Relaxed structures from a DFT study of atomic Br adsorbed on bare RuAl(110)

They can include metastable forms and reference structures, such as a clean host or a free molecule. Learned potentials proposed many of the starting structures, and made any amorphous part.

A slab (Al32BrRu32), relaxed in r2SCAN+rVV10 with the first 32 atoms held:
65
Lattice="11.9071 0 0 -5.9535 8.4196 0 0 0 23" pbc="T T F"
Al 1.488 0 5
Al 4.465 0 5
Al 7.442 0 5
Al 10.419 0 5
Ru 0 2.105 5
Ru 2.977 2.105 5
Ru 5.954 2.105 5
Ru 8.93 2.105 5
Al -1.488 4.21 5
Al 1.488 4.21 5
Al 4.465 4.21 5
Al 7.442 4.21 5
Ru -2.977 6.315 5
Ru 0 6.315 5
Ru 2.977 6.315 5
Ru 5.954 6.315 5
Ru 0 0 7.105
Ru 2.977 0 7.105
Ru 5.954 0 7.105
Ru 8.93 0 7.105
Al -1.488 2.105 7.105
Al 1.488 2.105 7.105
Al 4.465 2.105 7.105
Al 7.442 2.105 7.105
Ru -2.977 4.21 7.105
Ru 0 4.21 7.105
Ru 2.977 4.21 7.105
Ru 5.954 4.21 7.105
Al -4.465 6.315 7.105
Al -1.488 6.315 7.105
Al 1.488 6.315 7.105
Al 4.465 6.315 7.105
Al 1.489 0 9.184
Al 4.462 -0.001 9.181
Al 7.442 0 9.183
Al 10.422 0 9.181
Ru 0 2.108 9.194
Ru 2.972 2.113 9.191
Ru 5.957 2.11 9.191
Ru 8.933 2.105 9.194
Al -1.488 4.209 9.192
Al 1.494 4.212 9.187
Al 7.437 4.208 9.187
Ru -2.976 6.311 9.193
Ru -0.003 6.314 9.194
Ru 2.973 6.309 9.19
Ru 5.959 6.306 9.19
Al 4.465 4.21 9.252
Al 4.461 2.067 11.242
Al 4.469 6.353 11.241
Ru 0 0.011 11.278
Ru 8.935 0.009 11.273
Al -1.486 2.136 11.295
Al 1.501 2.102 11.289
Al 7.432 2.096 11.289
Ru 0.032 4.214 11.277
Ru 8.898 4.211 11.277
Al -1.491 6.288 11.295
Al 1.5 6.326 11.288
Al 7.428 6.32 11.287
Ru -2.978 8.41 11.28
Ru -0.004 8.412 11.274
Ru 2.975 4.218 11.401
Ru 5.956 4.204 11.401
Br 4.465 4.172 13.469

A slab (Al32BrRu32), relaxed in r2SCAN+rVV10 with the first 32 atoms held:
65
Lattice="11.9071 0 0 -5.9535 8.4196 0 0 0 23" pbc="T T F"
Al 1.488 0 5
Al 4.465 0 5
Al 7.442 0 5
Al 10.419 0 5
Ru 0 2.105 5
Ru 2.977 2.105 5
Ru 5.954 2.105 5
Ru 8.93 2.105 5
Al -1.488 4.21 5
Al 1.488 4.21 5
Al 4.465 4.21 5
Al 7.442 4.21 5
Ru -2.977 6.315 5
Ru 0 6.315 5
Ru 2.977 6.315 5
Ru 5.954 6.315 5
Ru 0 0 7.105
Ru 2.977 0 7.105
Ru 5.954 0 7.105
Ru 8.93 0 7.105
Al -1.488 2.105 7.105
Al 1.488 2.105 7.105
Al 4.465 2.105 7.105
Al 7.442 2.105 7.105
Ru -2.977 4.21 7.105
Ru 0 4.21 7.105
Ru 2.977 4.21 7.105
Ru 5.954 4.21 7.105
Al -4.465 6.315 7.105
Al -1.488 6.315 7.105
Al 1.488 6.315 7.105
Al 4.465 6.315 7.105
Al 4.465 0 9.191
Al 7.447 0.002 9.187
Ru 0.005 2.097 9.191
Ru 2.977 2.101 9.193
Ru 5.951 2.104 9.193
Ru 8.927 2.1 9.191
Al -1.485 4.21 9.182
Al 1.488 4.21 9.185
Al 4.462 4.21 9.182
Al 7.442 4.21 9.183
Ru -2.974 6.315 9.193
Ru 0 6.318 9.193
Ru 2.972 6.323 9.191
Ru 5.957 6.32 9.19
Al -4.47 8.418 9.187
Al 10.419 0 9.253
Al -1.485 2.143 11.242
Al 4.462 6.276 11.242
Ru 5.984 0.001 11.277
Al 1.476 2.107 11.287
Al 4.463 2.077 11.295
Al 7.453 2.114 11.287
Ru -2.973 4.219 11.274
Ru 0.001 4.22 11.28
Ru 2.975 4.199 11.28
Ru 5.95 4.2 11.274
Al -1.486 6.342 11.295
Al 1.501 6.311 11.287
Al 7.431 6.305 11.287
Ru -3.007 8.417 11.277
Ru 8.928 0.006 11.402
Ru 5.956 8.412 11.402
Br 10.418 0.009 13.469

A slab (Al32BrRu32), relaxed in rev-vdW-DF2 with the first 32 atoms held:
65
Lattice="11.9714 0 0 -5.9857 8.465 0 0 0 23.1242" pbc="T T F"
Al 1.496 0 5.027
Al 4.489 0 5.027
Al 7.482 0 5.027
Al 10.475 0 5.027
Ru 0 2.116 5.027
Ru 2.993 2.116 5.027
Ru 5.986 2.116 5.027
Ru 8.978 2.116 5.027
Al -1.496 4.233 5.027
Al 1.496 4.233 5.027
Al 4.489 4.233 5.027
Al 7.482 4.233 5.027
Ru -2.993 6.349 5.027
Ru 0 6.349 5.027
Ru 2.993 6.349 5.027
Ru 5.986 6.349 5.027
Ru 0 0 7.143
Ru 2.993 0 7.143
Ru 5.986 0 7.143
Ru 8.978 0 7.143
Al -1.496 2.116 7.143
Al 1.496 2.116 7.143
Al 4.489 2.116 7.143
Al 7.482 2.116 7.143
Ru -2.993 4.233 7.143
Ru 0 4.233 7.143
Ru 2.993 4.233 7.143
Ru 5.986 4.233 7.143
Al -4.489 6.349 7.143
Al -1.496 6.349 7.143
Al 1.496 6.349 7.143
Al 4.489 6.349 7.143
Al 1.486 -0.001 9.235
Al 4.489 0.001 9.234
Al 7.492 0.002 9.236
Ru 0.005 2.108 9.238
Ru 2.993 2.112 9.244
Ru 5.984 2.115 9.244
Ru 8.975 2.111 9.237
Al -1.493 4.234 9.224
Al 1.497 4.233 9.226
Al 4.486 4.232 9.224
Al 7.482 4.233 9.225
Ru -2.991 6.352 9.244
Ru 0 6.355 9.244
Ru 2.988 6.358 9.238
Ru 5.99 6.356 9.237
Al 10.475 0.001 9.295
Ru 2.966 -0.001 11.319
Ru 6.013 0.003 11.319
Al -1.494 2.166 11.319
Ru -2.993 4.248 11.314
Ru 0.005 4.248 11.32
Ru 2.988 4.22 11.32
Ru 5.986 4.22 11.314
Al 4.487 6.301 11.318
Ru 8.986 0.006 11.44
Al 1.48 2.117 11.373
Al 4.486 2.092 11.381
Al 7.498 2.123 11.375
Al 7.466 6.344 11.374
Al -1.493 6.375 11.381
Al 1.513 6.35 11.373
Ru 5.978 8.461 11.44
Br 10.475 0.006 13.543

A slab (Al32BrRu32), relaxed in vdW-DF2 with the first 32 atoms held:
65
Lattice="12.2309 0 0 -6.1155 8.6486 0 0 0 23.6256" pbc="T T F"
Al 1.528 0 5.136
Al 4.586 0 5.136
Al 7.644 0 5.136
Al 10.702 0 5.136
Ru 0 2.162 5.136
Ru 3.058 2.162 5.136
Ru 6.116 2.162 5.136
Ru 9.173 2.162 5.136
Al -1.529 4.324 5.136
Al 1.529 4.324 5.136
Al 4.586 4.324 5.136
Al 7.644 4.324 5.136
Ru -3.058 6.487 5.136
Ru 0 6.487 5.136
Ru 3.058 6.487 5.136
Ru 6.116 6.487 5.136
Ru 0 0 7.298
Ru 3.058 0 7.298
Ru 6.116 0 7.298
Ru 9.173 0 7.298
Al -1.528 2.162 7.298
Al 1.529 2.162 7.298
Al 4.586 2.162 7.298
Al 7.644 2.162 7.298
Ru -3.058 4.324 7.298
Ru 0 4.324 7.298
Ru 3.058 4.324 7.298
Ru 6.116 4.324 7.298
Al -4.586 6.487 7.298
Al -1.528 6.487 7.298
Al 1.529 6.487 7.298
Al 4.586 6.487 7.298
Al 1.517 -0.001 9.438
Al 4.587 0.002 9.431
Al 7.657 0.002 9.438
Ru 0.006 2.152 9.433
Ru 3.058 2.157 9.441
Ru 6.114 2.159 9.44
Ru 9.168 2.154 9.432
Al -1.525 4.328 9.423
Al 1.529 4.326 9.423
Al 4.583 4.324 9.422
Al 7.644 4.326 9.422
Ru -3.056 6.491 9.44
Ru 0 6.494 9.441
Ru 3.051 6.498 9.433
Ru 6.121 6.496 9.432
Al 10.702 0.001 9.499
Al -1.528 2.229 11.543
Al 4.586 6.415 11.54
Al 4.585 2.131 11.627
Al 1.506 2.156 11.616
Al 7.667 2.16 11.617
Ru -3.061 4.343 11.562
Ru 0.008 4.342 11.569
Ru 3.05 4.303 11.569
Ru 6.119 4.302 11.562
Al -1.527 6.513 11.627
Al 1.552 6.488 11.615
Al 7.621 6.484 11.616
Ru -3.085 8.646 11.567
Ru 0.028 8.647 11.567
Ru 9.193 0.003 11.694
Ru 6.096 8.642 11.694
Br 4.587 8.646 13.949

A slab (Al32BrRu32), relaxed in RPBE with the first 32 atoms held:
65
Lattice="12.0857 0 0 -6.0428 8.5458 0 0 0 23.345" pbc="T T F"
Al 1.51 0 5.075
Al 4.532 0 5.075
Al 7.554 0 5.075
Al 10.575 0 5.075
Ru 0 2.137 5.075
Ru 3.022 2.137 5.075
Ru 6.043 2.137 5.075
Ru 9.064 2.137 5.075
Al -1.51 4.273 5.075
Al 1.51 4.273 5.075
Al 4.532 4.273 5.075
Al 7.554 4.273 5.075
Ru -3.022 6.41 5.075
Ru 0 6.41 5.075
Ru 3.022 6.41 5.075
Ru 6.043 6.41 5.075
Ru 0 0 7.212
Ru 3.022 0 7.212
Ru 6.043 0 7.212
Ru 9.064 0 7.212
Al -1.51 2.137 7.212
Al 1.51 2.137 7.212
Al 4.532 2.137 7.212
Al 7.554 2.137 7.212
Ru -3.022 4.273 7.212
Ru 0 4.273 7.212
Ru 3.022 4.273 7.212
Ru 6.043 4.273 7.212
Al -4.532 6.41 7.212
Al -1.51 6.41 7.212
Al 1.51 6.41 7.212
Al 4.532 6.41 7.212
Al 4.532 0 9.327
Al 7.564 0.002 9.331
Ru 0.004 2.129 9.322
Ru 3.021 2.132 9.325
Ru 6.041 2.135 9.325
Ru 9.061 2.131 9.321
Al -1.507 4.275 9.319
Al 1.511 4.273 9.32
Al 4.529 4.272 9.319
Al 7.554 4.273 9.319
Ru -3.02 6.412 9.325
Ru 0 6.415 9.326
Ru 3.017 6.417 9.322
Ru 6.046 6.415 9.321
Al -4.542 8.544 9.33
Al 10.575 0 9.391
Ru 6.067 0.002 11.435
Al -1.508 2.183 11.41
Ru -3.023 4.285 11.432
Ru 0.006 4.285 11.437
Ru 3.015 4.261 11.437
Ru 6.045 4.262 11.432
Al 4.53 6.364 11.41
Ru -3.045 8.545 11.435
Al 1.497 2.133 11.455
Al 4.529 2.115 11.461
Al 7.567 2.138 11.456
Al -1.508 6.431 11.461
Al 1.525 6.414 11.455
Al 7.54 6.408 11.456
Ru 9.076 0.005 11.563
Ru 6.031 8.541 11.563
Br 10.575 0.007 13.691
